Relaxed surfaces of BaBiO3 (Pm-3m)

Miller indices refer to the conventional cell with roughly a = 4.3 Å. A slab's termination, or an adsorbate's site, needn't be the most stable one. Unless it was free, the lattice is the bulk crystal's, which may come from another functional.

A (110) slab (5 Ba, 5 Bi and 15 O atoms), relaxed in r2SCAN+rVV10 with the first 13 atoms held:
25
Lattice="4.354 0 0 0 6.1575 0 0 0 31.1938" pbc="T T F"
Ba 0 0 12.518
O 0 3.079 12.518
Bi 2.177 3.079 12.518
O 2.177 1.539 14.058
O 2.177 4.618 14.058
O 0 0 15.597
Bi 2.177 0 15.597
Ba 0 3.079 15.597
O 2.177 1.539 17.136
O 2.177 4.618 17.136
Ba 0 0 18.676
O 0 3.079 18.676
Bi 2.177 3.079 18.676
O 2.177 2.471 8.613
Bi 2.177 0.557 9.325
Ba 0 3.546 9.523
O 0 0.211 9.679
O 2.177 4.542 11.101
O 2.177 1.327 11.328
O 2.177 1.327 19.865
O 2.177 4.542 20.093
O 0 0.211 21.515
Ba 0 3.546 21.671
Bi 2.177 0.557 21.869
O 2.177 2.471 22.581

A (110) slab (5 Ba, 5 Bi and 15 O atoms), relaxed in r2SCAN+rVV10 with the first 10 atoms held:
25
Lattice="4.354 0 0 0 6.1575 0 0 0 29.6544" pbc="T T F"
O 2.177 1.539 12.518
O 2.177 4.618 12.518
O 0 0 14.058
Bi 2.177 0 14.058
Ba 0 3.079 14.058
O 2.177 1.539 15.597
O 2.177 4.618 15.597
Ba 0 0 17.136
O 0 3.079 17.136
Bi 2.177 3.079 17.136
Bi 2.177 0 7.693
O 0 0 8.126
Ba 0 3.079 8.264
O 2.177 1.578 9.051
O 2.177 4.579 9.051
O 0 3.079 10.781
Ba 0 0 10.935
Bi 2.177 3.079 11.02
O 2.177 1.404 18.357
O 2.177 4.753 18.357
O 0 0 19.774
Bi 2.177 0 20.17
Ba 0 3.079 20.596
O 2.177 1.661 21.255
O 2.177 4.497 21.255

A (310) slab (16 Ba, 16 Bi and 48 O atoms), relaxed in r2SCAN+rVV10 with the first 24 atoms held:
80
Lattice="8.7081 0 0 0 13.7687 0 0 0 26.8149" pbc="T T F"
O 2.177 2.065 12.031
O 6.531 2.065 12.031
O 2.177 8.95 12.031
O 6.531 8.95 12.031
O 0 0 12.719
Bi 2.177 0 12.719
O 4.354 0 12.719
Bi 6.531 0 12.719
Ba 0 6.884 12.719
Ba 4.354 6.884 12.719
O 2.177 4.819 13.407
O 6.531 4.819 13.407
O 2.177 11.703 13.407
O 6.531 11.703 13.407
Ba 0 2.754 14.096
Ba 4.354 2.754 14.096
O 0 9.638 14.096
Bi 2.177 9.638 14.096
O 4.354 9.638 14.096
Bi 6.531 9.638 14.096
O 2.177 0.688 14.784
O 6.531 0.688 14.784
O 2.177 7.573 14.784
O 6.531 7.573 14.784
O 2.177 7.081 8.318
O 2.177 0.867 8.516
Bi 2.177 12.571 8.509
Bi 6.531 12.334 8.697
Ba 0.157 5.569 9.011
Ba 4.197 5.569 9.011
O 4.356 12.609 9.078
O 8.706 12.609 9.078
O 6.531 3.522 9.337
O 2.177 3.835 9.407
O 2.177 10.294 9.575
O 6.531 10.593 9.838
Ba 0.124 1.329 9.985
Ba 4.23 1.329 9.985
Bi 2.177 8.301 9.966
Bi 6.531 8.422 9.984
O 0.057 8.055 10.223
O 4.297 8.055 10.223
O 6.531 13.473 10.509
O 6.531 6.127 10.726
O 2.177 12.954 10.782
O 2.177 6.242 11.016
Bi 6.531 4.087 11.306
Ba 0.135 11.062 11.291
Ba 4.219 11.062 11.291
Bi 2.177 4.153 11.427
O 0.009 4.178 11.465
O 4.345 4.178 11.465
O 4.363 5.46 15.35
O 8.699 5.46 15.35
Bi 6.531 5.485 15.388
Bi 2.177 5.551 15.509
Ba 4.489 12.345 15.524
Ba 8.573 12.345 15.524
O 6.531 3.396 15.799
O 6.531 10.453 16.033
O 2.177 3.511 16.089
O 2.177 9.934 16.306
O 4.412 1.584 16.592
O 8.651 1.584 16.592
Bi 2.177 1.216 16.831
Bi 6.531 1.337 16.849
Ba 4.478 8.309 16.83
Ba 8.584 8.309 16.83
O 2.177 12.814 16.977
O 6.531 13.113 17.24
O 6.531 5.803 17.408
O 2.177 6.116 17.478
O 0.002 10.797 17.737
O 4.352 10.797 17.737
Ba 4.511 4.069 17.804
Ba 8.551 4.069 17.804
Bi 2.177 11.073 18.118
O 6.531 8.771 18.299
Bi 6.531 10.836 18.306
O 6.531 2.558 18.497

A (221) slab (16 Ba, 16 Bi and 48 O atoms), relaxed in r2SCAN+rVV10 with the first 26 atoms held:
80
Lattice="9.7359 0 0 -3.8944 11.6831 0 0 0 27.4107" pbc="T T F"
O 8.762 1.298 12.254
Bi 2.921 4.219 12.254
O 7.789 4.219 12.254
O 6.815 7.14 12.254
Bi 0.974 10.06 12.254
O 5.842 10.06 12.254
Ba 5.842 1.947 12.98
O 4.868 4.868 12.98
Ba 3.894 7.789 12.98
O 2.921 10.71 12.98
O 2.921 2.596 13.705
O 1.947 5.517 13.705
Bi 6.815 5.517 13.705
O 0.974 8.438 13.705
O 0 11.359 13.705
Bi 4.868 11.359 13.705
O 0.974 0.325 14.431
Ba 0 3.245 14.431
O -0.974 6.166 14.431
Ba -1.947 9.087 14.431
Bi 2.921 0.974 15.157
O 7.789 0.974 15.157
O 6.815 3.894 15.157
Bi 0.974 6.815 15.157
O 5.842 6.815 15.157
O 4.868 9.736 15.157
Bi 0.92 0.419 8.146
O 2.537 9.632 8.389
O 4.465 4.026 8.621
O 2.407 1.639 8.787
Ba 1.783 4.377 8.842
O 0.996 6.962 8.859
Ba -0.002 9.373 8.868
Bi 2.936 7.746 9.127
Bi 4.71 2.096 9.238
O 9.31 1.265 9.44
O -2.521 10.59 9.504
O -0.874 4.46 9.552
O -1.914 7.577 9.584
Ba 6.165 5.371 10.025
Ba 3.643 11.051 10.227
O 4.877 8.315 10.31
O 6.701 2.325 10.371
Bi 8.686 2.878 10.794
Bi -2.932 8.809 10.824
O 0.914 11.483 10.773
O 2.85 5.73 10.87
O 1.971 8.615 11.01
O 3.902 2.625 11.131
Ba 0.018 6.513 11.388
Ba 2.025 0.689 11.606
O 0.99 3.416 11.567
O -1.006 9.37 11.712
O 2.955 7.454 15.719
O 4.892 1.69 15.811
Ba 3.828 4.504 15.815
Ba 1.943 10.489 16.041
O 1.181 4.97 16.34
O -0.867 10.845 16.336
O 2.091 2.179 16.591
Bi 6.877 2.368 16.611
O 0.064 7.971 16.595
Bi 4.83 8.133 16.596
O -0.937 3.061 17.069
Ba -1.851 5.995 17.165
O 6.757 8.576 17.165
Ba 5.546 11.664 17.409
O 5.924 3.951 17.823
O 3.8 9.423 17.778
O 6.733 0.849 17.913
O 4.392 6.454 17.98
Bi 0.867 3.913 18.192
Bi -1.162 9.744 18.224
Ba 3.96 1.217 18.513
Ba 1.831 7.753 18.605
O 0.846 10.227 18.571
O 3.186 3.926 18.85
O 0.112 5.707 18.878
O -2.061 11.476 18.895
Bi 4.87 4.944 19.304

A (210) slab (6 Ba, 6 Bi and 18 O atoms), relaxed in r2SCAN+rVV10 with the first 13 atoms held:
30
Lattice="4.354 0 0 0 9.7359 0 0 0 27.4831" pbc="T T F"
O 2.177 0 11.794
O 0 4.868 11.794
Bi 2.177 4.868 11.794
O 2.177 2.921 12.768
Ba 0 7.789 12.768
O 0 0.974 13.742
Bi 2.177 0.974 13.742
O 2.177 5.842 13.742
Ba 0 3.894 14.715
O 2.177 8.762 14.715
O 2.177 1.947 15.689
O 0 6.815 15.689
Bi 2.177 6.815 15.689
O 2.177 7.368 8.399
Ba 0 6.032 9.101
O 2.177 0.945 9.223
Bi 2.177 8.772 9.848
O 2.177 4.12 9.91
O 0 8.611 10.178
Ba 0 1.889 10.528
O 2.177 6.918 11.195
Ba 0 0.077 16.55
O 2.177 4.831 16.577
O 0 2.885 17.266
Bi 2.177 2.788 17.654
O 2.177 7.267 17.895
O 2.177 0.54 18.067
Ba 0 5.82 18.205
O 0 8.35 19.103
Bi 2.177 8.745 19.446
